Relaxed surfaces of GeNb3S6 (P6322)

Miller indices refer to the conventional cell with roughly a = 5.8 Å, c = 13.4 Å. A slab's termination, or an adsorbate's site, needn't be the most stable one. Unless it was free, the lattice is the bulk crystal's, which may come from another functional.

A (0001) slab (4 Ge, 12 Nb and 24 S atoms), relaxed in r2SCAN+rVV10:
40
Lattice="5.7932 0 0 0 10.034 0 0 0 28.1978" pbc="T T F"
Ge 2.857 8.366 7.794
S 4.844 8.373 9.149
S 1.893 0.045 9.167
S 4.842 1.688 9.186
S 1.947 3.348 9.199
S 4.835 4.994 9.18
S 1.91 6.639 9.161
Nb 5.756 0.006 10.745
Nb 2.93 1.681 10.722
Nb 0.017 3.344 10.737
Nb 2.933 5.009 10.743
Nb 5.758 6.682 10.712
Nb 2.883 8.362 10.745
S 1.922 0.001 12.287
S 4.835 1.671 12.315
S 1.945 3.347 12.304
S 4.837 5.02 12.304
S 1.92 6.688 12.277
S 4.815 8.357 12.294
Ge 2.88 1.672 14.07
Ge 0.016 6.689 14.128
S 3.853 0.003 15.893
S 0.977 1.671 15.921
S 3.875 3.34 15.903
S 0.975 5.018 15.91
S 3.854 6.688 15.883
S 0.952 8.364 15.894
Nb 2.932 1.665 17.486
Nb 0.014 3.345 17.453
Nb 2.933 5.023 17.453
Nb 5.76 6.698 17.475
Nb 2.88 8.361 17.461
Nb 5.757 10.026 17.455
S 0.987 1.622 19.037
S 3.846 3.356 19.049
S 1.003 5.062 19.031
S 3.848 6.705 19.012
S 0.949 8.365 18.999
S 3.855 10.011 19.017
Ge 0.04 3.349 20.404

A (11-23) slab (10 Ge, 30 Nb and 60 S atoms), relaxed in r2SCAN+rVV10 with the first 40 atoms held:
100
Lattice="10.034 0 0 5.017 15.9859 0 0 0 26.544" pbc="T T F"
Ge 6.689 8.447 11.209
Nb 1.672 4.033 11.801
Nb 5.017 4.057 11.816
Nb 8.362 4.08 11.831
S 3.345 5.886 11.86
S 6.683 5.893 11.851
S 10.041 5.893 11.851
S 6.689 13.625 12.253
S 10.027 13.619 12.262
S 13.385 13.619 12.262
Ge 8.362 15.652 12.424
S 1.672 1.694 12.596
S 5.01 1.7 12.586
S 8.368 1.7 12.586
S 5.024 9.426 12.998
S 8.362 9.433 12.988
S 11.7 9.426 12.998
Nb 13.379 11.239 13.017
Nb 6.689 11.285 13.047
Nb 10.034 11.262 13.032
Ge 11.706 6.872 13.64
Nb 6.689 2.459 14.233
Nb 10.034 2.482 14.248
Nb 3.345 2.505 14.263
S 1.666 4.318 14.282
S 5.024 4.318 14.282
S 8.362 4.312 14.292
S 5.01 12.044 14.694
S 8.368 12.044 14.693
S 11.706 12.051 14.684
Ge 13.379 14.078 14.856
S 3.351 0.125 15.018
S 6.689 0.119 15.027
S 10.027 0.125 15.018
S 3.345 7.858 15.419
S 6.683 7.852 15.429
S 10.041 7.852 15.429
Nb 8.362 9.665 15.448
Nb 5.017 9.688 15.463
Nb 11.706 9.711 15.478
S 8.362 15.675 6.872
S 11.784 15.889 6.909
S 14.989 15.938 6.947
Ge 3.283 3.254 7.711
S 4.923 4.964 7.681
S 1.734 5.07 7.716
Ge 8.335 1.473 7.84
S 8.383 4.932 7.787
S 5.046 12.768 8.102
S 8.365 12.786 8.124
S 11.683 12.778 8.114
Nb 6.659 14.62 8.274
Nb 10.054 14.633 8.274
Nb 13.393 14.566 8.32
Ge 11.712 9.91 9.014
Nb 6.687 5.634 9.378
Nb 10 5.67 9.401
Nb 3.361 5.755 9.421
S 5.098 7.526 9.408
S 8.278 7.516 9.492
S 11.682 7.565 9.54
S 5.023 15.283 10.011
S 8.36 15.309 9.953
S 11.704 15.314 10.001
S 3.348 3.301 10.154
S 6.695 3.288 10.173
S 10.023 3.318 10.153
S 6.687 11.035 10.55
S 10.063 11.013 10.534
S 13.355 11.011 10.527
Nb 8.366 12.846 10.587
Nb 5.014 12.882 10.59
Nb 11.707 12.916 10.614
Ge 6.706 5.01 15.913
Nb 1.667 0.892 16.712
Nb 5.016 0.873 16.733
S 6.682 2.702 16.743
S 3.375 2.775 16.72
S 10.009 2.781 16.704
Nb 8.369 0.897 16.758
Ge 8.35 12.208 17.065
S 6.671 10.44 17.215
S 3.37 10.518 17.19
S 10.048 10.486 17.203
S 10.044 14.447 17.454
S 6.666 14.485 17.458
S 13.392 14.453 17.492
Nb 6.852 8.117 17.735
Nb 9.996 8.16 17.761
Nb 3.243 8.274 17.778
Ge 1.66 3.516 18.226
S 8.449 6.418 18.193
Nb 4.995 15.542 18.895
Nb 8.389 15.541 18.861
Nb 11.703 15.54 18.874
S 5.025 7.346 19.037
S 1.668 1.268 19.25
S 5.036 1.279 19.251
S 8.347 1.282 19.275
S 11.626 8.156 19.466

A (11-23) slab (10 Ge, 30 Nb and 60 S atoms), relaxed in r2SCAN+rVV10 with the first 39 atoms held:
100
Lattice="10.034 0 0 5.017 15.9859 0 0 0 26.7743" pbc="T T F"
Nb 1.672 4.033 11.63
Nb 5.017 4.057 11.645
Nb 8.362 4.08 11.66
S 3.345 5.886 11.689
S 6.683 5.893 11.679
S 10.041 5.893 11.679
S 6.689 13.625 12.081
S 10.027 13.619 12.091
S 13.385 13.619 12.09
Ge 8.362 15.652 12.253
S 1.672 1.694 12.424
S 5.01 1.7 12.414
S 8.368 1.7 12.415
S 5.024 9.426 12.826
S 8.362 9.433 12.816
S 11.7 9.426 12.826
Nb 13.379 11.239 12.845
Nb 6.689 11.285 12.875
Nb 10.034 11.262 12.86
Ge 11.706 6.872 13.468
Nb 3.345 2.505 14.091
Nb 6.689 2.459 14.061
Nb 10.034 2.482 14.076
S 1.666 4.318 14.11
S 5.024 4.318 14.11
S 8.362 4.312 14.12
S 5.01 12.044 14.522
S 8.368 12.044 14.522
S 11.706 12.051 14.512
Ge 13.379 14.078 14.684
S 3.351 0.125 14.846
S 10.027 0.125 14.846
S 6.689 0.119 14.856
S 3.345 7.858 15.248
S 6.683 7.852 15.257
S 10.041 7.852 15.258
Nb 5.017 9.688 15.292
Nb 8.362 9.665 15.277
Nb 11.706 9.711 15.307
S 4.926 4.902 7.48
S 1.736 4.964 7.526
Ge 3.305 3.205 7.578
S 8.406 4.879 7.579
S 8.365 12.486 7.839
S 5.019 12.485 7.863
S 11.7 12.534 7.881
Nb 10.019 14.231 8.246
Nb 6.687 14.193 8.271
Nb 13.398 14.225 8.281
Ge 11.705 9.824 8.877
S 5.1 7.467 9.13
Nb 6.726 5.608 9.166
Nb 9.989 5.636 9.223
Nb 3.356 5.667 9.242
S 8.287 7.501 9.226
S 11.686 7.474 9.306
S 8.363 15.291 9.649
S 5.039 15.276 9.692
S 11.682 15.301 9.666
S 10.074 3.297 9.948
Ge 8.356 1.595 9.997
S 3.353 3.246 10.016
S 6.64 3.272 9.952
S 6.688 10.998 10.411
S 10.066 10.977 10.389
S 13.349 10.98 10.383
Nb 5.027 12.842 10.379
Nb 8.356 12.829 10.352
Nb 11.701 12.888 10.397
Ge 6.669 8.222 10.841
Ge 6.65 5.519 16.096
Nb 1.666 0.851 16.539
S 6.685 2.754 16.525
Nb 5.025 0.901 16.557
Nb 8.36 0.922 16.579
S 3.306 2.756 16.562
S 10.075 2.76 16.555
S 3.354 10.419 16.974
S 6.647 10.426 16.996
S 10.079 10.382 17.026
Ge 8.379 12.089 16.964
S 6.666 14.416 17.249
S 10.061 14.447 17.222
S 11.719 6.135 17.254
S 13.375 14.442 17.27
S 8.297 6.154 17.731
Nb 10.022 7.996 17.716
S 5.109 6.216 17.79
Nb 3.329 8.084 17.754
Nb 6.747 8.098 17.859
Ge 1.673 4.027 18.098
Nb 8.382 15.482 18.638
Nb 5.007 15.479 18.674
Nb 11.698 15.527 18.653
S 1.67 1.182 19.055
S 5.013 1.243 19.073
S 8.371 1.241 19.09
S 4.978 8.786 19.343
S 11.698 8.507 19.358
S 8.424 8.732 19.395

A (11-22) slab (8 Ge, 24 Nb and 48 S atoms), relaxed in r2SCAN+rVV10 with the first 32 atoms held:
80
Lattice="10.034 0 0 0 14.615 0 0 0 25.2494" pbc="T T F"
S 0.007 4.531 11.107
S 3.345 4.526 11.118
S 6.683 4.531 11.107
Nb 1.672 2.689 11.368
Nb 5.017 2.715 11.379
Nb 8.362 2.74 11.39
Nb 0 10.022 11.379
Nb 3.345 9.997 11.368
Nb 6.689 10.048 11.39
S 8.362 8.211 11.64
S 1.666 8.206 11.651
S 5.024 8.206 11.651
S 1.672 0.515 12.541
S 5.01 0.519 12.53
S 8.368 0.519 12.53
Ge 1.672 5.795 12.709
Ge 3.345 13.102 12.709
S 1.672 11.074 12.876
S 5.01 11.07 12.887
S 8.368 11.07 12.887
S 1.666 3.383 13.766
S 5.024 3.383 13.766
S 8.362 3.378 13.777
Nb 6.689 1.541 14.027
Nb 0 1.567 14.038
Nb 3.345 1.592 14.049
Nb 8.362 8.849 14.027
Nb 1.672 8.9 14.049
Nb 5.017 8.874 14.038
S 0.007 7.058 14.31
S 3.345 7.063 14.299
S 6.683 7.058 14.31
S 4.866 10.77 6.361
S 1.455 12.438 6.768
Ge 3.724 12.64 6.948
S 5.038 3.364 7.101
Ge 1.776 8.892 7.307
S 8.19 13.023 7.375
S 1.787 4.958 7.837
S 8.223 5.126 7.902
Nb 4.924 11.176 8.743
Nb 1.7 11.23 8.755
Nb 8.426 11.177 8.771
Nb 3.532 3.674 8.865
Nb 6.558 3.705 8.879
Nb 9.995 3.946 8.852
S 0.039 9.337 8.901
S 6.716 9.419 8.887
S 3.363 9.319 8.998
Ge 8.331 13.994 9.514
S 3.318 1.57 9.845
S 10.015 1.727 9.759
S 6.713 1.596 9.888
Ge 6.69 7.271 10.139
S 6.655 12.243 10.218
S 0.034 12.235 10.254
S 3.346 12.243 10.259
S 0.001 13.921 15.091
S 3.325 13.926 15.099
S 6.684 13.925 15.121
Ge 6.68 4.246 15.297
S 3.381 10.038 15.544
S 9.986 10.028 15.542
S 6.695 9.907 15.606
S 3.333 2.121 16.467
S 0.052 2.188 16.454
S 6.651 2.157 16.516
Nb 6.671 7.72 16.543
Nb 0.148 7.927 16.532
Nb 3.208 7.929 16.522
Nb 8.416 0.392 16.613
Nb 1.624 0.299 16.65
Nb 4.979 0.279 16.65
S 4.903 6.722 17.683
S 8.454 6.81 17.73
Ge 8.313 12.473 17.889
S 3.346 13.986 18.146
S 1.68 8.368 18.249
S 9.978 14.089 18.328
S 6.775 14.204 18.342

A (11-22) slab (8 Ge, 24 Nb and 48 S atoms), relaxed in r2SCAN+rVV10 with the first 28 atoms held:
80
Lattice="10.034 0 0 0 14.615 0 0 0 25.4391" pbc="T T F"
S 3.351 1.667 11.211
S 6.689 1.663 11.222
S 10.027 1.667 11.211
Ge 6.689 6.943 11.39
Ge 8.362 14.25 11.39
S 3.351 12.218 11.568
S 6.689 12.223 11.558
S 10.027 12.218 11.568
S 0.007 4.531 12.448
S 6.683 4.531 12.448
S 3.345 4.526 12.458
Nb 1.672 2.689 12.709
Nb 5.017 2.715 12.72
Nb 8.362 2.74 12.731
Nb 0 10.022 12.72
Nb 3.345 9.997 12.709
Nb 6.689 10.048 12.731
S 1.666 8.206 12.991
S 5.024 8.206 12.991
S 8.362 8.211 12.981
S 1.672 0.515 13.881
S 5.01 0.519 13.871
S 8.368 0.519 13.871
Ge 1.672 5.795 14.049
Ge 3.345 13.102 14.049
S 1.672 11.074 14.217
S 5.01 11.07 14.228
S 8.368 11.07 14.228
S 8.363 10.439 7.558
S 1.669 10.495 7.586
S 5.002 10.454 7.576
Nb 3.348 12.246 7.74
Nb 6.679 12.189 7.728
Nb 10.025 12.223 7.698
S 4.957 3.008 8.469
S 1.722 3.079 8.505
S 8.392 2.912 8.598
Ge 3.319 1.361 8.761
S 1.636 13.499 8.949
S 8.358 13.479 8.911
Ge 1.672 7.923 9.018
S 5.033 13.481 8.967
S 5.109 5.759 9.79
S 8.282 5.758 9.852
S 1.643 5.785 9.971
Nb 1.666 11.223 10.021
Nb 5.018 11.178 10.014
Nb 8.362 11.153 9.989
Nb 6.713 3.887 10.058
Nb 9.98 3.899 10.087
Nb 3.372 3.997 10.096
S 0.036 9.335 10.321
S 3.31 9.34 10.316
S 6.685 9.352 10.333
S 1.668 3.386 15.106
S 5.053 3.403 15.118
S 8.327 3.397 15.123
Nb 8.389 8.74 15.343
Nb 6.683 1.514 15.418
Nb 0.001 1.56 15.425
Nb 3.345 1.584 15.45
Nb 1.696 8.85 15.381
Nb 4.963 8.838 15.352
S 6.66 6.952 15.468
S 0.092 6.979 15.649
S 3.265 6.979 15.588
Ge 6.689 4.814 16.421
S 0.016 13.871 16.472
S 3.341 13.873 16.528
S 6.653 13.853 16.49
Ge 8.336 11.376 16.678
S 3.375 9.826 16.841
S 6.739 9.658 16.934
S 9.974 9.73 16.97
Nb 1.662 0.548 17.712
Nb 5.008 0.514 17.741
Nb 8.365 0.491 17.699
S 6.686 2.242 17.853
S 3.346 2.299 17.881
S 10.019 2.283 17.863

A (11-21) slab (8 Ge, 24 Nb and 48 S atoms), relaxed in r2SCAN+rVV10 with the first 24 atoms held:
80
Lattice="10.034 0 0 5.017 13.7269 0 0 0 26.0161" pbc="T T F"
Nb 5.017 5.947 10.929
Nb 11.706 5.92 10.923
Nb 8.362 5.974 10.935
Ge 11.706 9.226 11.637
Nb 5.017 12.504 12.345
Nb 8.362 12.477 12.339
Nb 11.706 12.531 12.351
S 1.672 4.013 12.495
S 5.01 4.016 12.484
S 8.368 4.016 12.484
S 6.683 10.775 12.963
S 10.041 10.775 12.963
S 13.379 10.778 12.952
Ge 3.345 2.056 13.053
S 5.024 7.064 13.142
S 11.7 7.064 13.142
S 8.362 7.062 13.153
S 1.672 0.1 13.61
S 5.01 0.097 13.622
S 8.368 0.097 13.622
Nb 6.689 5.308 13.755
Nb 10.034 5.335 13.761
Nb 3.345 5.362 13.766
Ge 6.689 8.614 14.468
S 11.711 6.086 6.604
S 5.005 7.764 7.112
S 8.375 7.786 7.113
S 5.129 0.183 7.497
S 6.619 13.673 7.484
S 8.38 0.891 7.819
Ge 3.283 1.459 8.075
Ge 6.686 9.251 8.056
Nb 3.234 6.539 8.312
Nb 6.698 6.487 8.343
Nb 10.141 6.557 8.297
S 3.374 4.599 9.609
S 10.006 4.617 9.599
Nb 10.139 13.058 9.642
Nb 13.357 13.121 9.631
Ge 8.39 2.24 9.684
S 6.695 4.566 9.696
Nb 6.603 12.952 9.665
S 8.392 11.341 10.05
S 4.951 11.285 10.066
S 11.742 11.324 10.058
S 3.318 7.739 10.342
S 10.065 7.755 10.329
S 6.683 7.724 10.376
S 3.337 0.772 10.601
S 10.088 0.736 10.819
S 6.639 0.777 10.839
Nb 6.698 11.939 15.18
Nb 10.036 11.899 15.188
Nb 13.373 11.914 15.179
S 3.339 3.334 15.255
S 6.693 3.361 15.285
S 10.023 3.354 15.276
S 5.045 10.123 15.791
S 8.336 10.112 15.782
S 11.714 10.148 15.755
S 3.338 6.383 16.019
S 6.647 6.465 16.007
S 10.087 6.463 16
S 11.706 13.333 16.397
Nb 8.386 4.755 16.531
S 4.992 13.283 16.488
S 8.393 13.268 16.5
Nb 5.028 4.637 16.575
Nb 11.653 4.636 16.573
Nb 8.259 11.333 17.803
Nb 5.143 11.355 17.799
Nb 11.678 11.427 17.761
Ge 11.737 8.63 18.032
S 3.341 4.067 18.217
Ge 8.337 2.554 18.281
S 6.76 4.306 18.392
S 9.968 4.255 18.406
S 10.027 10.084 18.982
S 13.384 10.151 18.988
S 6.701 11.784 19.509

A (11-20) slab (8 Ge, 24 Nb and 48 S atoms), relaxed in r2SCAN+rVV10 with the first 34 atoms held:
80
Lattice="10.034 0 0 0 13.4178 0 0 0 26.378" pbc="T T F"
S 1.672 5.149 11.268
S 5.01 5.149 11.256
S 8.368 5.149 11.256
S 1.666 8.268 11.256
S 5.024 8.268 11.256
S 8.362 8.268 11.268
Nb 0 0 12.225
Nb 6.689 0.028 12.225
Ge 3.345 3.354 12.225
Nb 0 6.709 12.225
Nb 3.345 6.737 12.225
Nb 6.689 6.681 12.225
Ge 6.689 10.063 12.225
Nb 3.345 13.39 12.225
S 1.672 1.56 13.183
S 5.01 1.56 13.195
S 8.368 1.56 13.195
S 1.666 11.858 13.195
S 5.024 11.858 13.195
S 8.362 11.858 13.183
S 3.351 5.149 14.153
S 6.689 5.149 14.164
S 10.027 5.149 14.153
S 0.007 8.268 14.153
S 3.345 8.268 14.164
S 6.683 8.268 14.153
Nb 1.672 0.028 15.122
Nb 5.017 0 15.122
Ge 8.362 3.354 15.122
Nb 1.672 6.681 15.122
Nb 5.017 6.709 15.122
Nb 8.362 6.737 15.122
Ge 1.672 10.063 15.122
Nb 8.362 13.39 15.122
S 10.031 0.003 7.578
S 3.335 0.066 7.593
S 6.696 13.349 7.598
S 9.947 5.21 8.241
S 0.089 8.204 8.241
S 6.762 5.171 8.295
S 3.275 8.245 8.296
S 3.394 5.211 8.357
S 6.641 8.204 8.354
Ge 8.365 3.738 9.234
Ge 1.671 9.678 9.234
Nb 1.646 0.004 9.326
Nb 5.012 -0.001 9.309
Nb 1.701 6.633 9.287
Nb 5.018 6.71 9.323
Nb 8.336 6.783 9.286
Nb 8.381 13.414 9.333
S 0.029 1.579 10.334
S 3.341 1.604 10.298
S 6.664 1.575 10.313
S 3.364 11.842 10.312
S 6.688 11.811 10.298
S 10.006 11.838 10.333
S 3.36 11.769 15.939
S 6.689 1.595 16.026
S 3.332 1.571 16.08
S 10 11.813 16.138
S 0.034 1.591 16.166
S 6.661 11.862 16.176
S 4.991 8.376 17.045
S 5 5.026 17.059
S 1.634 5.063 17.063
S 8.344 5.082 17.095
S 1.665 8.346 17.089
S 8.335 8.39 17.08
Nb 3.361 6.685 17.656
Nb 6.638 6.732 17.651
Nb 10.011 6.729 17.683
Nb 3.369 13.209 17.851
Nb 0.27 13.333 17.921
Nb 6.546 0.224 17.981
Ge 5.564 11.275 18.209
Ge 2.736 2.378 18.268
S 4.76 1.404 19.13
S 1.797 12.037 19.175
S 8.47 0.321 19.368
